Relaxed point defects in Ba3CaRu2O9 (P63/mmc)

Each is one defect in a periodic cell, named by the atoms that it adds and removes. Nearby atoms may have rearranged, and its site needn't be the most stable one. Unless it was free, the lattice is the bulk crystal's, which may come from another functional.

One O vacancy (Ba18Ca6O53Ru12), relaxed in r2SCAN:
89
Lattice="-8.8596 -5.1151 0 8.8596 -5.1151 0 0 0 14.5917" pbc="T T T"
Ca 0.014 -10.219 0.028
Ca -2.967 -5.104 0.028
O 2.953 -7.034 1.136
O -2.92 -6.982 1.251
O -1.357 -4.25 1.32
O 7.263 -4.25 1.32
O 1.394 -4.213 1.324
O 4.512 -4.213 1.324
O -0.034 -1.867 1.251
Ba 2.953 -1.751 1.273
Ba 0.048 -6.828 1.406
Ba 5.859 -6.828 1.406
O -7.291 -4.412 1.547
O -4.522 -4.412 1.547
Ru 0.006 -3.411 2.31
Ru 5.901 -3.411 2.31
Ru -5.906 -3.443 2.399
O -1.612 -7.756 3.648
O -4.279 -7.698 3.648
O 1.616 -7.64 3.648
O 4.291 -7.64 3.648
Ba -2.842 -5.154 3.648
Ba 8.749 -5.154 3.648
Ba 2.953 -5.104 3.648
O 0.024 -4.948 3.648
O 5.883 -4.948 3.648
O -1.341 -2.641 3.648
O 1.326 -2.582 3.648
Ru -5.906 -3.443 4.897
Ru 0.006 -3.411 4.986
Ru 5.901 -3.411 4.986
O -7.291 -4.412 5.748
O -4.522 -4.412 5.748
Ba 0.048 -6.828 5.89
Ba 5.859 -6.828 5.89
O -2.92 -6.982 6.044
O -1.357 -4.25 5.976
O 7.263 -4.25 5.976
O 1.394 -4.213 5.971
O 4.512 -4.213 5.971
O -0.034 -1.867 6.044
Ba 2.953 -1.751 6.023
O 2.953 -7.034 6.159
Ca 0.014 -10.219 7.268
Ca -2.967 -5.104 7.268
Ca 2.953 -5.121 7.299
O 0.037 -8.362 8.544
O -2.991 -3.247 8.544
O -7.277 -5.988 8.598
O -4.536 -5.988 8.598
O -1.399 -6 8.622
O 1.363 -5.955 8.635
O 4.543 -5.955 8.635
O 7.306 -6 8.622
O 2.953 -3.255 8.579
Ba -2.937 -8.512 8.673
Ba 2.953 -8.468 8.721
Ba -0.016 -3.396 8.673
Ru -5.906 -6.791 9.608
Ru -0.007 -6.795 9.604
Ru 5.913 -6.795 9.604
Ba -0.001 -10.213 10.944
O -4.57 -7.57 10.944
O -1.325 -7.611 10.944
O 1.338 -7.57 10.944
O 4.568 -7.57 10.944
O -5.906 -5.251 10.944
O -0.032 -5.264 10.944
O 5.938 -5.264 10.944
Ba -2.952 -5.098 10.944
Ba 2.953 -5.068 10.944
O -1.629 -2.495 10.944
O 1.617 -2.455 10.944
Ru -5.906 -6.791 12.279
Ru -0.007 -6.795 12.283
Ru 5.913 -6.795 12.283
Ba -2.937 -8.512 13.215
Ba 2.953 -8.468 13.166
Ba -0.016 -3.396 13.215
O 0.037 -8.362 13.344
O -7.277 -5.988 13.289
O -4.536 -5.988 13.289
O -1.399 -6 13.265
O 1.363 -5.955 13.253
O 4.543 -5.955 13.253
O 7.306 -6 13.265
O 2.953 -3.255 13.308
O -2.991 -3.247 13.344
Ca 2.953 -5.121 14.588
